Relaxed structures: PdN2

In PdN2, one Pd atom in 16 was replaced by Al, Ti or V. All runs used one cell of 48 atoms, in which the atoms and the lattice relaxed.

PdN2 (Pa-3), relaxed in HISS:
{"group": "Pa-3", "cell": {"a": 5.321}, "sites": [["N", "8c", 0.0612, 0.5612, 0.9388], ["Pd", "4a", 0, 0, 0]]}

Al substituting for Pd in PdN2 (Pa-3), 1 in 16, relaxed in r2SCAN:
{"group": "R-3", "cell": {"a": 14.006, "c": 8.574}, "sites": [["Al", "3a", 0, 0, 0], ["N", "6c", 0, 0, 0.4276], ["N", "18f", 0.0001, 0.5001, 0.4277], ["N", "18f", 0.0235, 0.2983, 0.4759], ["N", "18f", 0.0237, 0.7975, 0.4768], ["N", "18f", 0.0341, 0.8977, 0.1366], ["N", "18f", 0.059, 0.19, 0.1903], ["Pd", "9e", 0, 0.5, 0], ["Pd", "18f", 0.0001, 0.7516, 0], ["Pd", "18f", 0.0831, 0.1662, 0.6689]]}

Al substituting for Pd in PdN2 (Pa-3), 1 in 16, relaxed in PBEsol:
{"group": "R-3", "cell": {"a": 13.659, "c": 8.375}, "sites": [["Al", "3a", 0, 0, 0], ["N", "6c", 0, 0, 0.4222], ["N", "18f", 0, 0.5, 0.5776], ["N", "18f", 0.0257, 0.8013, 0.4744], ["N", "18f", 0.0257, 0.3018, 0.4743], ["N", "18f", 0.0304, 0.8934, 0.1375], ["N", "18f", 0.058, 0.1924, 0.1925], ["Pd", "9e", 0, 0.5, 0], ["Pd", "18f", 0.0001, 0.2492, 0.9998], ["Pd", "18f", 0.0833, 0.1665, 0.6677]]}

Al substituting for Pd in PdN2 (Pa-3), 1 in 16, relaxed in r2SCAN+D3(BJ):
{"group": "R-3", "cell": {"a": 13.869, "c": 8.504}, "sites": [["Al", "3a", 0, 0, 0], ["N", "6c", 0, 0, 0.4262], ["N", "18f", 0.0001, 0.5, 0.4263], ["N", "18f", 0.0243, 0.2993, 0.4754], ["N", "18f", 0.0243, 0.7986, 0.4762], ["N", "18f", 0.033, 0.8967, 0.1367], ["N", "18f", 0.0588, 0.1907, 0.1909], ["Pd", "9e", 0, 0.5, 0], ["Pd", "18f", 0, 0.7512, 0], ["Pd", "18f", 0.0831, 0.1663, 0.6685]]}

Ti substituting for Pd in PdN2 (Pa-3), 1 in 16, relaxed in r2SCAN:
48
Lattice="4.976 4.9834 -4.9752 4.9677 -4.9534 -4.9535 -4.983 -4.9617 -4.9605" pbc="T T T"
N 7.09 -2.807 -12.755
N 4.6 -4.582 -12.064
N 2.821 -7.065 -12.039
N 2.826 -2.101 -12.046
N 7.795 -2.092 -12.04
N 2.105 -4.576 -10.275
N 5.319 -2.097 -10.286
N 0.311 -2.076 -10.24
Pd 2.467 -7.421 -9.913
Pd 4.952 -4.937 -9.935
Pd 7.45 -2.454 -9.91
Pd 2.473 -2.439 -9.916
Pd 4.983 0.034 -9.915
N 2.813 -5.292 -9.567
N 4.603 -2.804 -9.572
N 7.878 -0.321 -9.576
N -0.397 -2.859 -9.539
N 2.882 -0.331 -9.546
N 0.326 -0.324 -7.878
N 0.34 -5.31 -7.784
N 2.112 -2.812 -7.788
N 7.091 -2.814 -7.789
N 5.328 -0.336 -7.786
N 7.096 2.151 -7.795
Pd 2.476 0.02 -7.45
Pd 7.46 0.027 -7.452
Pd -0.027 -7.444 -7.443
Pd 2.465 -4.934 -7.433
Pd -0.021 -2.464 -7.443
Pd 4.956 -2.454 -7.44
N -0.376 -4.603 -7.072
N 4.565 -4.538 -7.071
N 2.823 -2.102 -7.076
N 4.619 0.386 -7.081
N -2.852 -4.586 -5.29
N 2.137 -4.6 -5.296
N 0.352 -2.112 -5.317
N 5.314 -2.131 -5.308
N 2.115 0.364 -5.319
Pd 2.487 -2.477 -4.95
Pd 4.954 0.009 -4.951
N 4.605 -2.895 -4.6
N -0.36 -2.816 -4.597
N 2.816 -0.346 -4.596
N 0.342 -0.344 -2.834
Pd -0.014 -2.457 -2.46
Pd 2.465 0.013 -2.468
Ti 0.125 -0.052 -0.17

Ti substituting for Pd in PdN2 (Pa-3), 1 in 16, relaxed in r2SCAN+D3(BJ):
48
Lattice="4.9405 4.9479 -4.9343 4.93 -4.9191 -4.916 -4.9464 -4.9296 -4.922" pbc="T T T"
N 7.034 -2.794 -12.66
N 4.559 -4.544 -11.962
N 2.805 -7.012 -11.94
N 2.812 -2.083 -11.947
N 7.743 -2.075 -11.941
N 2.084 -4.542 -10.201
N 0.315 -2.069 -10.166
N 5.285 -2.079 -10.209
Pd 4.915 -4.905 -9.858
Pd 2.452 -7.369 -9.835
Pd 2.456 -2.426 -9.84
Pd 7.393 -2.439 -9.833
Pd 4.948 0.031 -9.838
N 2.8 -5.262 -9.488
N -0.4 -2.855 -9.458
N 4.564 -2.792 -9.49
N 2.867 -0.333 -9.465
N 7.821 -0.324 -9.494
N 0.327 -0.327 -7.817
N 0.34 -5.277 -7.729
N 2.09 -2.8 -7.734
N 7.033 -2.797 -7.731
N 5.294 -0.337 -7.731
N 7.04 2.132 -7.739
Pd -0.026 -7.391 -7.384
Pd 2.443 -4.903 -7.379
Pd -0.02 -2.45 -7.383
Pd 4.919 -2.434 -7.381
Pd 2.457 0.018 -7.389
Pd 7.403 0.026 -7.394
N -0.381 -4.565 -7.011
N 4.522 -4.5 -7.014
N 2.807 -2.086 -7.018
N 4.575 0.387 -7.02
N 2.112 -4.565 -5.261
N -2.832 -4.544 -5.255
N 0.356 -2.093 -5.28
N 5.278 -2.11 -5.268
N 2.095 0.366 -5.28
Pd 2.469 -2.461 -4.912
Pd 4.919 0.005 -4.913
N 4.566 -2.882 -4.557
N -0.362 -2.803 -4.555
N 2.804 -0.352 -4.556
N 0.342 -0.345 -2.817
Pd 2.448 0.014 -2.452
Pd -0.015 -2.445 -2.443
Ti 0.129 -0.065 -0.167

V substituting for Pd in PdN2 (Pa-3), 1 in 16, spin-polarized, relaxed in r2SCAN (doubtful):
{"group": "R-3", "cell": {"a": 14.13, "c": 8.622}, "sites": [["N", "6c", 0, 0, 0.4288], ["N", "18f", 0.0001, 0.5001, 0.4289], ["N", "18f", 0.0233, 0.797, 0.4762], ["N", "18f", 0.0237, 0.2972, 0.4763], ["N", "18f", 0.036, 0.8953, 0.1387], ["N", "18f", 0.0607, 0.1911, 0.191], ["Pd", "9e", 0, 0.5, 0], ["Pd", "18f", 0.0002, 0.7505, 0.0001], ["Pd", "18f", 0.0832, 0.9168, 0.6682], ["V", "3a", 0, 0, 0]]}

V substituting for Pd in PdN2 (Pa-3), 1 in 16, spin-polarized, relaxed in PBEsol (doubtful):
{"group": "R-3", "cell": {"a": 13.723, "c": 8.396}, "sites": [["N", "6c", 0, 0, 0.4232], ["N", "18f", 0, 0.5001, 0.4232], ["N", "18f", 0.0255, 0.801, 0.4743], ["N", "18f", 0.0257, 0.301, 0.4746], ["N", "18f", 0.0317, 0.8927, 0.1378], ["N", "18f", 0.0584, 0.1926, 0.1922], ["Pd", "9e", 0, 0.5, 0], ["Pd", "18f", 0, 0.7501, 0.0001], ["Pd", "18f", 0.0832, 0.1666, 0.6675], ["V", "3a", 0, 0, 0]]}

V substituting for Pd in PdN2 (Pa-3), 1 in 16, spin-polarized, relaxed in r2SCAN+D3(BJ):
{"group": "R-3", "cell": {"a": 14.017, "c": 8.557}, "sites": [["N", "6c", 0, 0, 0.4278], ["N", "18f", 0.0001, 0.5001, 0.4279], ["N", "18f", 0.0237, 0.7977, 0.4759], ["N", "18f", 0.024, 0.2979, 0.476], ["N", "18f", 0.0352, 0.8947, 0.1386], ["N", "18f", 0.0603, 0.1914, 0.1912], ["Pd", "9e", 0, 0.5, 0], ["Pd", "18f", 0.0001, 0.7504, 0.0002], ["Pd", "18f", 0.0832, 0.1665, 0.668], ["V", "3a", 0, 0, 0]]}
